Relaxed structures from a DFT study of interstitial Na at the intrinsic stacking fault on (111) in SiC (F-43m)

They can include metastable forms, forms that only their symmetry keeps from distorting, and reference structures, such as a clean host or a free molecule. Many lattices were held, and may come from another functional. Learned potentials proposed many of the starting structures, and made any amorphous part.

A periodic cell with the fault and a point defect at one site (132 C, 1 Na and 132 Si atoms, charge +1), relaxed in r2SCAN:
265
Lattice="9.2362 -5.3325 0 0 10.6651 0 0 0 27.6685" pbc="T T T"
Si 4.631 -2.673 0.006
Si 7.684 -2.673 0.006
Si 6.203 -0.026 0.022
Si 7.71 2.66 0.006
Si 0 5.348 0.005
Si 6.158 5.348 0.005
Si 9.19 5.306 0.022
Si 3.079 5.386 0.022
Si 1.527 7.992 0.006
Si 3.079 -0.111 0.084
Si 1.443 2.723 0.084
Si 4.715 2.723 0.084
C 4.62 -2.665 1.89
C 7.697 -2.668 1.89
C 3.079 -0.014 1.928
C 6.168 -0.006 1.903
C 1.527 2.674 1.928
C 4.631 2.674 1.928
C 7.697 2.664 1.89
C 0.002 5.334 1.89
C 3.079 5.345 1.903
C 6.156 5.334 1.89
C 9.226 5.327 1.903
C 1.538 8 1.89
Si 6.158 -3.555 2.527
Si 9.222 -3.562 2.542
Si 4.632 -0.897 2.542
Si 7.704 -0.893 2.533
Si 3.079 1.778 2.534
Si 6.172 1.77 2.541
Si 7.69 4.44 2.533
Si 1.539 4.46 2.541
Si 4.619 4.46 2.542
Si 0 7.11 2.527
Si 3.079 7.119 2.533
Si 1.526 9.768 2.542
C 6.157 -3.555 4.407
C 9.233 -3.558 4.415
C 4.622 -0.891 4.415
C 7.701 -0.891 4.411
C 3.079 1.777 4.409
C 6.161 1.775 4.415
C 1.54 4.448 4.415
C 4.618 4.448 4.415
C 7.692 4.441 4.41
C 0 7.11 4.407
C 3.079 7.115 4.41
C 1.535 9.774 4.415
Si 3.079 -1.777 5.044
Si 6.161 -1.78 5.043
Si 1.538 0.888 5.042
Si 4.62 0.887 5.042
Si 7.7 0.886 5.043
Si 0.001 3.554 5.044
Si 3.079 3.557 5.042
Si 6.156 3.554 5.044
Si 9.232 3.553 5.043
Si 1.54 6.225 5.043
Si 4.618 6.225 5.043
Si 7.693 6.219 5.043
C 3.078 -1.777 6.921
C 6.159 -1.779 6.921
C 1.539 0.888 6.92
C 4.618 0.888 6.92
C 7.698 0.887 6.921
C 0.001 3.554 6.921
C 3.079 3.554 6.92
C 6.156 3.554 6.921
C 9.235 3.554 6.921
C 1.539 6.222 6.921
C 4.618 6.222 6.921
C 7.695 6.22 6.921
Si 4.618 -2.666 7.55
Si 7.697 -2.668 7.55
Si 3.079 0 7.55
Si 6.158 -0.001 7.549
Si 1.54 2.665 7.55
Si 4.618 2.665 7.549
Si 7.696 2.665 7.55
Si 0.001 5.332 7.55
Si 3.079 5.333 7.549
Si 6.156 5.332 7.55
Si 1.539 7.999 7.55
Si -0.001 10.664 7.549
C 4.618 -2.667 9.429
C 7.697 -2.667 9.429
C 3.078 -0.001 9.429
C 6.157 -0.001 9.429
C 1.539 2.665 9.429
C 4.617 2.665 9.429
C 7.696 2.665 9.429
C 0 5.332 9.429
C 3.078 5.332 9.429
C 6.157 5.332 9.429
C 1.539 7.998 9.429
C -0.001 10.664 9.429
Si 1.539 -0.889 10.055
Si 4.618 -0.889 10.055
Si 7.697 -0.89 10.055
Si 0 1.776 10.055
Si 3.078 1.777 10.055
Si 6.157 1.776 10.055
Si 1.539 4.443 10.055
Si 4.617 4.443 10.055
Si 7.696 4.443 10.055
Si -0.001 7.109 10.055
Si 3.078 7.109 10.055
Si 6.157 7.109 10.055
C 4.617 -0.889 11.937
C 7.696 -0.89 11.936
C -0.001 1.777 11.937
C 3.078 1.777 11.937
C 6.157 1.777 11.937
C 1.539 4.443 11.937
C 4.617 4.443 11.937
C 7.696 4.443 11.936
C -0.001 7.109 11.936
C 3.078 7.109 11.936
C 6.157 7.109 11.936
C 1.538 9.775 11.937
Si 6.157 -1.778 12.565
Si 1.539 0.888 12.566
Si 4.617 0.888 12.566
Si 7.696 0.888 12.565
Si -0.001 3.554 12.565
Si 3.078 3.554 12.566
Si 6.157 3.554 12.565
Si 1.539 6.22 12.565
Si 4.617 6.22 12.565
Si 7.696 6.22 12.565
Si -0.001 8.887 12.565
Si 3.078 8.887 12.565
C 7.696 -4.444 14.454
C 6.156 -1.778 14.454
C 9.235 -1.778 14.454
C 1.538 0.888 14.454
C 4.617 0.888 14.454
C 7.696 0.888 14.454
C 3.078 3.554 14.454
C 6.157 3.555 14.454
C 1.538 6.221 14.454
C 4.617 6.221 14.454
C -0.001 8.887 14.454
C 3.078 8.887 14.454
Si 6.156 -3.555 15.08
Si 9.235 -3.555 15.079
Si 4.617 -0.889 15.079
Si 7.695 -0.889 15.079
Si 3.078 1.777 15.079
Si 6.157 1.777 15.079
Si 9.235 1.777 15.08
Si 1.538 4.443 15.079
Si 4.617 4.443 15.079
Si 7.696 4.444 15.079
Si 3.078 7.109 15.079
Si 1.538 9.776 15.079
C 6.157 -3.555 16.971
C 1.539 -0.889 16.969
C 4.617 -0.889 16.969
C 7.695 -0.888 16.97
C -0.001 1.778 16.969
C 3.078 1.777 16.97
C 6.157 1.778 16.969
C 1.538 4.443 16.97
C 4.618 4.444 16.969
C 7.697 4.445 16.969
C -0.001 7.11 16.971
C 3.078 7.108 16.97
Si 7.697 -4.443 17.589
Si 6.156 -1.777 17.589
Si 9.234 -1.776 17.587
Si 1.538 0.889 17.588
Si 4.618 0.889 17.588
Si 7.695 0.89 17.589
Si 3.078 3.555 17.588
Si 6.159 3.556 17.587
Si 1.538 6.22 17.589
Si 4.617 6.22 17.589
Si 0 8.888 17.589
Si 3.078 8.885 17.587
C 7.698 -4.442 19.477
C 6.155 -1.777 19.478
C 9.232 -1.775 19.474
C 1.539 0.889 19.476
C 4.618 0.889 19.476
C 7.695 0.891 19.478
C 3.078 3.556 19.476
C 6.161 3.558 19.474
C 1.538 6.22 19.478
C 4.618 6.22 19.478
C 0.002 8.889 19.478
C 3.078 8.883 19.474
Si 7.693 -2.664 20.096
Si 0 0.001 20.097
Si 3.078 -0.006 20.088
Si 6.157 0.001 20.096
Si 9.232 0.002 20.096
Si 1.534 2.67 20.088
Si 4.623 2.67 20.088
Si 7.699 2.669 20.096
Si 3.078 5.333 20.097
Si 6.16 5.334 20.096
Si 1.539 7.996 20.096
Si 4.617 7.996 20.096
C 7.69 -2.661 21.987
C 0 0.001 21.991
C 3.078 -0.01 21.977
C 6.157 0.001 21.991
C 9.229 0.004 21.987
C 1.53 2.672 21.977
C 4.627 2.672 21.977
C 7.703 2.671 21.987
C 3.078 5.333 21.991
C 6.164 5.336 21.987
C 1.54 7.992 21.987
C 4.617 7.992 21.987
Si 6.157 -3.554 22.614
Si 9.225 -3.55 22.596
Si 4.619 -0.9 22.596
Si 7.695 -0.887 22.615
Si 3.078 1.778 22.555
Si 6.168 1.783 22.596
Si 7.698 4.445 22.615
Si 1.53 4.451 22.596
Si 4.627 4.451 22.596
Si 0 7.111 22.614
Si 3.078 7.109 22.615
Si 1.538 9.766 22.596
C 3.079 1.778 24.408
C 6.157 -3.554 24.509
C 9.2 -3.548 24.492
C 4.631 -0.922 24.492
C 7.698 -0.889 24.512
C 6.193 1.784 24.492
C 7.695 4.444 24.512
C 1.516 4.473 24.492
C 4.641 4.472 24.492
C 0 7.111 24.509
C 3.079 7.113 24.512
C 1.527 9.743 24.492
Si 6.171 -1.791 25.143
Si 9.232 -1.774 25.14
Si 1.438 0.831 25.056
Si 4.719 0.831 25.056
Si 7.716 0.884 25.143
Si 9.222 3.542 25.143
Si 6.162 3.558 25.14
Si 3.079 3.672 25.056
Si 1.534 6.241 25.143
Si 4.623 6.241 25.143
Si 7.678 6.217 25.143
Si 3.079 8.883 25.14
Na 3.079 1.778 26.396
C 6.162 -1.786 27.035
C 9.205 -1.759 27.036
C 7.707 0.891 27.035
C 9.232 3.546 27.035
C 6.189 3.574 27.036
C 1.533 6.23 27.035
C 4.624 6.23 27.035
C 7.687 6.223 27.035
C 3.079 8.852 27.036
C 1.459 0.843 27.071
C 4.698 0.843 27.071
C 3.079 3.648 27.071

A periodic cell with the fault and a point defect at one site (132 C, 1 Na and 132 Si atoms, charge +1), relaxed in r2SCAN:
265
Lattice="9.2362 -5.3325 0 0 10.6651 0 0 0 27.6685" pbc="T T T"
Si 4.618 -2.666 0.002
Si 7.682 -2.667 0.008
Si 3.086 -0.012 0.008
Si 6.154 0.002 0.001
Si 9.229 0.013 0.008
Si 4.632 2.666 0.008
Si 7.696 2.667 0.002
Si 3.085 5.346 0.008
Si 6.16 5.334 0.001
Si 9.228 5.321 0.008
Si 1.539 7.996 0.001
Si 1.539 2.667 0.222
C 4.618 -2.666 1.885
C 7.694 -2.668 1.892
C 3.081 0 1.892
C 6.159 -0.001 1.884
C 4.619 2.664 1.892
C 7.696 2.666 1.885
C 0.001 5.336 1.892
C 3.077 5.336 1.892
C 6.155 5.332 1.884
C 9.233 5.332 1.892
C 1.539 8.001 1.884
C 1.539 2.667 2.007
Si 1.539 -0.889 2.522
Si 4.622 -0.891 2.522
Si 7.696 -0.888 2.523
Si 6.161 1.775 2.522
Si 4.618 4.444 2.523
Si 7.692 4.442 2.522
Si 0 7.115 2.522
Si 3.078 7.115 2.522
Si 6.153 7.107 2.522
Si 9.21 -3.57 2.557
Si 3.104 1.763 2.557
Si 1.539 4.474 2.557
C 9.229 -3.559 4.423
C 1.539 -0.888 4.402
C 4.62 -0.889 4.402
C 7.697 -0.889 4.403
C 3.085 1.774 4.423
C 6.159 1.776 4.402
C 4.617 4.444 4.402
C 7.694 4.443 4.402
C 1.539 4.453 4.423
C 0 7.113 4.403
C 3.078 7.113 4.403
C 6.155 7.108 4.403
Si 3.079 -1.776 5.034
Si 6.158 -1.779 5.034
Si 9.233 -1.775 5.042
Si 1.539 0.885 5.042
Si 4.625 0.885 5.043
Si 7.698 0.889 5.034
Si 3.081 3.557 5.043
Si 6.156 3.554 5.034
Si 9.235 3.557 5.034
Si 1.539 6.23 5.043
Si 4.616 6.222 5.034
Si 7.689 6.217 5.043
C 3.079 -1.776 6.914
C 6.158 -1.778 6.914
C 9.235 -1.777 6.919
C 1.539 0.888 6.919
C 4.621 0.887 6.92
C 7.697 0.889 6.914
C 3.079 3.556 6.919
C 6.156 3.554 6.914
C 1.539 6.225 6.92
C 4.617 6.221 6.914
C 7.693 6.22 6.92
C -0.001 8.889 6.914
Si 4.618 -2.666 7.543
Si 7.695 -2.667 7.546
Si 3.079 0 7.546
Si 6.159 -0.001 7.545
Si 1.539 2.666 7.546
Si 4.619 2.666 7.546
Si 7.696 2.667 7.543
Si 0 5.334 7.546
Si 3.078 5.334 7.546
Si 6.155 5.331 7.546
Si 9.235 5.332 7.546
Si 1.539 8.002 7.545
C 4.618 -2.666 9.424
C 7.696 -2.666 9.427
C -0.001 0 9.426
C 3.079 0 9.426
C 6.158 -0.001 9.426
C 1.539 2.666 9.427
C 4.618 2.666 9.427
C 7.697 2.666 9.424
C 0 5.333 9.427
C 3.078 5.333 9.427
C 6.156 5.332 9.426
C 1.539 8 9.426
Si 6.157 -3.555 10.052
Si 1.539 -0.888 10.052
Si 4.618 -0.889 10.051
Si 7.697 -0.889 10.052
Si -0.001 1.778 10.052
Si 3.079 1.778 10.052
Si 6.158 1.777 10.052
Si 1.539 4.444 10.052
Si 4.617 4.444 10.052
Si 7.696 4.444 10.052
Si 0 7.111 10.052
Si 3.078 7.111 10.051
C 6.157 -3.555 11.934
C 1.539 -0.888 11.935
C 4.618 -0.889 11.934
C 7.697 -0.889 11.935
C 0 1.778 11.935
C 3.079 1.778 11.935
C 6.157 1.778 11.934
C 1.539 4.444 11.935
C 4.618 4.444 11.935
C 7.696 4.444 11.934
C 0 7.11 11.934
C 3.078 7.11 11.934
Si 7.696 -4.444 12.563
Si 3.079 -1.777 12.563
Si 6.157 -1.778 12.563
Si 1.539 0.889 12.563
Si 4.618 0.889 12.563
Si 7.697 0.889 12.563
Si 0 3.555 12.563
Si 3.079 3.555 12.563
Si 6.157 3.555 12.563
Si 1.539 6.222 12.563
Si 4.618 6.221 12.563
Si 0 8.888 12.563
C 7.697 -4.444 14.452
C 3.079 -1.778 14.453
C 6.157 -1.777 14.453
C 1.539 0.889 14.452
C 4.618 0.889 14.453
C 7.697 0.889 14.453
C 0 3.555 14.452
C 3.079 3.555 14.452
C 6.157 3.555 14.453
C 1.539 6.221 14.452
C 4.618 6.221 14.453
C 0 8.888 14.453
Si 6.157 -3.555 15.078
Si 1.539 -0.889 15.078
Si 4.618 -0.889 15.078
Si 7.697 -0.889 15.078
Si 0 1.778 15.077
Si 3.078 1.778 15.077
Si 6.157 1.778 15.078
Si 1.539 4.444 15.077
Si 4.618 4.444 15.078
Si 7.697 4.444 15.078
Si 0 7.11 15.078
Si 3.079 7.11 15.078
C 6.158 -3.555 16.97
C 1.539 -0.889 16.97
C 4.618 -0.889 16.97
C 7.697 -0.889 16.97
C 0.001 1.778 16.968
C 3.078 1.778 16.968
C 6.157 1.778 16.97
C 1.54 4.443 16.968
C 4.619 4.444 16.97
C 7.698 4.444 16.97
C 0 7.109 16.97
C 3.079 7.109 16.97
Si 7.699 -4.443 17.586
Si 3.079 -1.778 17.588
Si 6.157 -1.777 17.588
Si 1.539 0.889 17.588
Si 4.616 0.89 17.586
Si 7.696 0.889 17.588
Si 0 3.555 17.587
Si 3.079 3.555 17.588
Si 6.158 3.555 17.588
Si 1.539 6.219 17.586
Si 4.619 6.222 17.588
Si 0 8.887 17.588
C 7.701 -4.441 19.475
C 6.156 -1.776 19.478
C 1.54 0.889 19.477
C 4.614 0.891 19.475
C 7.694 0.889 19.478
C 0 3.555 19.477
C 3.079 3.555 19.477
C 6.159 3.557 19.478
C 1.539 6.217 19.475
C 4.621 6.222 19.478
C 0.001 8.885 19.478
C 3.078 8.885 19.478
Si 4.618 -2.666 20.099
Si 7.696 -2.664 20.094
Si 0.002 -0.002 20.094
Si 3.077 -0.002 20.094
Si 6.15 0.004 20.092
Si 9.234 0 20.094
Si 1.539 2.666 20.098
Si 4.619 2.668 20.094
Si 7.697 2.666 20.099
Si 3.081 5.332 20.094
Si 6.165 5.337 20.092
Si 1.539 7.991 20.092
C 4.618 -2.666 21.993
C 7.694 -2.659 21.987
C 3.074 -0.006 21.987
C 6.14 0.01 21.982
C 9.229 -0.001 21.987
C 1.539 2.667 21.992
C 4.621 2.673 21.987
C 7.697 2.666 21.993
C 3.086 5.332 21.987
C 6.174 5.342 21.982
C 1.539 7.979 21.981
C 0.004 10.659 21.987
Si 9.232 -3.557 22.601
Si 6.16 -3.548 22.614
Si 4.611 -0.89 22.614
Si 7.673 -0.875 22.578
Si 3.083 1.775 22.602
Si 6.155 1.784 22.614
Si 9.232 1.772 22.614
Si 1.539 4.449 22.601
Si 7.704 4.443 22.614
Si 4.641 4.457 22.578
Si 3.083 7.105 22.614
Si 1.539 9.749 22.578
C 9.214 -3.568 24.489
C 6.166 -3.538 24.51
C 4.599 -0.89 24.51
C 7.598 -0.832 24.471
C 3.1 1.765 24.489
C 6.149 1.794 24.51
C 9.226 1.762 24.51
C 7.716 4.443 24.51
C 1.539 4.469 24.489
C 4.717 4.501 24.471
C 3.089 7.094 24.51
C 1.539 9.663 24.471
Si 6.118 -1.774 25.146
Si 9.056 -1.673 25.065
Si 1.539 0.681 25.065
Si 4.624 0.885 25.143
Si 7.674 0.921 25.146
Si 9.22 3.519 25.146
Si 6.197 3.559 25.146
Si 3.258 3.659 25.066
Si 1.539 6.228 25.143
Si 7.691 6.218 25.143
Si 4.641 6.254 25.146
Si 3.095 8.852 25.146
Na 1.539 2.666 25.78
C 7.698 -4.443 27.034
C 6.15 -1.774 27.032
C 4.616 0.89 27.034
C 7.69 0.893 27.032
C 9.235 3.548 27.032
C 6.163 3.558 27.032
C 1.539 6.22 27.034
C 4.624 6.225 27.032
C 3.079 8.88 27.032
C 9.209 -1.762 27.055
C 1.539 0.858 27.055
C 3.105 3.571 27.056

A periodic cell with the fault and a point defect at one site (132 C, 1 Na and 132 Si atoms, charge +1), relaxed in r2SCAN:
265
Lattice="9.2362 -5.3325 0 0 10.6651 0 0 0 27.6685" pbc="T T T"
C 4.619 -2.666 1.88
C 7.698 -2.667 1.88
C 0.001 0 1.88
C 3.08 0 1.88
C 6.159 0 1.88
C 1.54 2.666 1.881
C 4.619 2.666 1.88
C 7.698 2.666 1.88
C 0.001 5.332 1.88
C 3.079 5.332 1.88
C 6.158 5.332 1.88
C 1.54 7.999 1.88
Si 6.158 -3.555 2.504
Si 1.54 -0.889 2.505
Si 4.619 -0.889 2.504
Si 7.698 -0.889 2.505
Si 0.001 1.777 2.505
Si 3.079 1.777 2.505
Si 6.158 1.777 2.504
Si 1.54 4.444 2.505
Si 4.619 4.443 2.505
Si 7.698 4.444 2.504
Si 0.001 7.11 2.504
Si 3.08 7.11 2.504
C 6.158 -3.555 4.39
C 1.54 -0.888 4.391
C 4.619 -0.889 4.39
C 7.698 -0.889 4.391
C 0.001 1.777 4.391
C 3.079 1.777 4.392
C 6.158 1.777 4.391
C 1.54 4.444 4.392
C 4.618 4.443 4.391
C 7.697 4.444 4.39
C 0.001 7.11 4.391
C 3.079 7.11 4.391
Si 7.698 -4.444 5.013
Si 3.079 -1.777 5.012
Si 6.159 -1.778 5.012
Si 1.54 0.889 5.014
Si 4.619 0.889 5.013
Si 7.698 0.888 5.012
Si 0.001 3.555 5.014
Si 3.079 3.555 5.014
Si 6.158 3.555 5.012
Si 1.54 6.221 5.013
Si 4.619 6.221 5.012
Si 0.001 8.888 5.012
C 7.697 -4.444 6.902
C 3.079 -1.777 6.9
C 6.159 -1.778 6.9
C 1.54 0.889 6.904
C 4.619 0.889 6.902
C 7.698 0.888 6.9
C 0.001 3.555 6.904
C 3.078 3.554 6.904
C 6.157 3.555 6.9
C 1.54 6.221 6.902
C 4.618 6.221 6.9
C 0.001 8.888 6.9
Si 4.619 -2.666 7.517
Si 7.697 -2.667 7.522
Si 0 0 7.523
Si 3.079 0 7.522
Si 6.159 0 7.52
Si 1.54 2.666 7.526
Si 4.618 2.666 7.522
Si 7.697 2.666 7.517
Si 0.001 5.332 7.523
Si 3.079 5.332 7.522
Si 6.157 5.332 7.52
Si 1.54 7.999 7.52
C 4.618 -2.667 9.405
C 7.697 -2.667 9.414
C 0 -0.001 9.414
C 3.079 -0.001 9.414
C 6.158 -0.001 9.41
C 1.539 2.666 9.421
C 4.618 2.666 9.414
C 7.697 2.666 9.405
C 0 5.333 9.414
C 3.079 5.333 9.414
C 6.157 5.332 9.41
C 1.539 7.999 9.41
Si 9.235 -3.556 10.035
Si 4.62 -0.893 10.025
Si 7.696 -0.889 10.032
Si 3.081 1.776 10.035
Si 6.161 1.778 10.025
Si 9.234 1.78 10.025
Si 1.539 4.445 10.035
Si 4.619 4.444 10.032
Si 7.695 4.44 10.025
Si 3.081 7.113 10.025
Si 6.154 7.11 10.025
Si 1.54 9.775 10.032
C 9.23 -3.559 11.933
C 4.622 -0.897 11.916
C 7.696 -0.889 11.924
C 3.084 1.774 11.933
C 6.166 1.777 11.916
C 9.232 1.784 11.916
C 1.539 4.45 11.933
C 4.619 4.444 11.924
C 7.692 4.436 11.916
C 3.083 7.117 11.916
C 6.149 7.109 11.915
C 1.539 9.774 11.924
Si 3.082 -1.774 12.549
Si 6.16 -1.783 12.549
Si 9.231 -1.775 12.55
Si 1.539 0.882 12.549
Si 4.64 0.875 12.52
Si 7.702 0.889 12.549
Si 6.155 3.55 12.549
Si 3.084 3.557 12.55
Si 9.233 3.559 12.549
Si 1.539 6.246 12.52
Si 4.613 6.221 12.549
Si 7.675 6.208 12.52
C 3.087 -1.764 14.449
C 6.166 -1.793 14.449
C 4.698 0.842 14.411
C 7.714 0.888 14.449
C 6.149 3.539 14.449
C 9.227 3.569 14.449
C 4.601 6.22 14.449
C 7.617 6.175 14.412
C 1.539 6.312 14.411
C 9.234 -1.777 14.451
C 1.539 0.885 14.451
C 3.081 3.556 14.451
Si 9.091 -3.639 15.002
Si 3.223 1.693 15.002
Si 1.539 4.61 15.002
Si 4.637 -0.913 15.086
Si 7.695 -0.888 15.085
Si 6.188 1.772 15.086
Si 9.225 1.805 15.086
Si 4.62 4.444 15.085
Si 7.677 4.419 15.086
Si 3.089 7.138 15.086
Si 6.127 7.104 15.085
Si 1.539 9.773 15.085
Na 1.539 2.666 16.005
C 9.181 -3.588 16.991
C 4.623 -0.895 16.977
C 7.678 -0.879 16.98
C 3.134 1.745 16.991
C 6.165 1.775 16.977
C 9.234 1.783 16.977
C 7.692 4.437 16.977
C 1.539 4.507 16.991
C 4.637 4.454 16.98
C 3.081 7.116 16.977
C 6.15 7.108 16.977
C 1.539 9.753 16.98
Si 3.086 -1.781 17.615
Si 6.152 -1.783 17.615
Si 4.648 0.871 17.63
Si 7.698 0.895 17.615
Si 6.163 3.549 17.615
Si 9.229 3.551 17.615
Si 4.617 6.228 17.615
Si 7.667 6.203 17.63
Si 1.539 6.255 17.63
Si 9.179 -1.745 17.659
Si 1.539 0.822 17.659
Si 3.136 3.587 17.659
C 3.081 -1.777 19.496
C 6.158 -1.781 19.496
C 9.231 -1.775 19.516
C 1.539 0.882 19.515
C 4.627 0.883 19.506
C 7.699 0.889 19.496
C 3.084 3.557 19.515
C 6.157 3.552 19.496
C 9.235 3.555 19.496
C 1.54 6.23 19.506
C 4.616 6.221 19.496
C 7.689 6.216 19.506
Si 4.618 -2.667 20.132
Si 7.688 -2.672 20.14
Si 3.087 -0.006 20.14
Si 6.164 -0.004 20.136
Si 1.539 2.665 20.136
Si 4.627 2.661 20.14
Si 7.697 2.665 20.132
Si 0 5.342 20.14
Si 3.079 5.342 20.14
Si 6.152 5.328 20.136
Si 9.228 5.327 20.14
Si 1.54 8.005 20.136
C 4.619 -2.667 22.012
C 7.696 -2.668 22.017
C 3.081 -0.002 22.017
C 6.161 -0.003 22.015
C 1.54 2.665 22.013
C 4.62 2.664 22.016
C 7.697 2.665 22.012
C 0.001 5.334 22.017
C 3.079 5.334 22.017
C 6.155 5.33 22.015
C 9.235 5.331 22.017
C 1.54 8.002 22.015
Si 1.54 -0.889 22.648
Si 4.621 -0.891 22.646
Si 7.698 -0.89 22.648
Si -0.001 1.776 22.646
Si 3.08 1.776 22.646
Si 6.16 1.775 22.646
Si 1.54 4.444 22.646
Si 4.618 4.442 22.648
Si 7.695 4.442 22.646
Si 0.001 7.112 22.646
Si 3.079 7.112 22.646
Si 6.156 7.108 22.646
C 1.54 -0.889 24.527
C 4.619 -0.89 24.526
C 7.698 -0.89 24.527
C 0.001 1.777 24.526
C 3.079 1.777 24.526
C 6.159 1.776 24.526
C 1.54 4.443 24.526
C 4.618 4.443 24.527
C 7.697 4.443 24.526
C 0.001 7.11 24.526
C 3.079 7.11 24.526
C 6.157 7.109 24.526
Si 7.697 -4.445 25.155
Si 3.079 -1.778 25.156
Si 6.158 -1.779 25.156
Si 1.54 0.888 25.156
Si 4.619 0.888 25.155
Si 7.698 0.888 25.156
Si 0.001 3.554 25.156
Si 3.079 3.554 25.156
Si 6.158 3.554 25.156
Si 1.54 6.221 25.155
Si 4.618 6.221 25.156
Si 0 8.887 25.156
C 7.698 -4.444 27.037
C 3.08 -1.778 27.037
C 6.158 -1.778 27.037
C 1.54 0.889 27.038
C 4.619 0.888 27.037
C 7.698 0.888 27.038
C 0.001 3.555 27.038
C 3.079 3.554 27.038
C 6.158 3.554 27.037
C 1.54 6.221 27.037
C 4.618 6.221 27.037
C 0.001 8.887 27.038
Si 4.619 -2.667 27.664
Si 7.698 -2.667 27.664
Si 0.001 0 27.664
Si 3.08 0 27.664
Si 6.158 0 27.664
Si 1.54 2.666 27.665
Si 4.619 2.666 27.664
Si 7.697 2.666 27.664
Si 0.001 5.332 27.664
Si 3.079 5.332 27.664
Si 6.158 5.332 27.664
Si 1.54 7.999 27.664
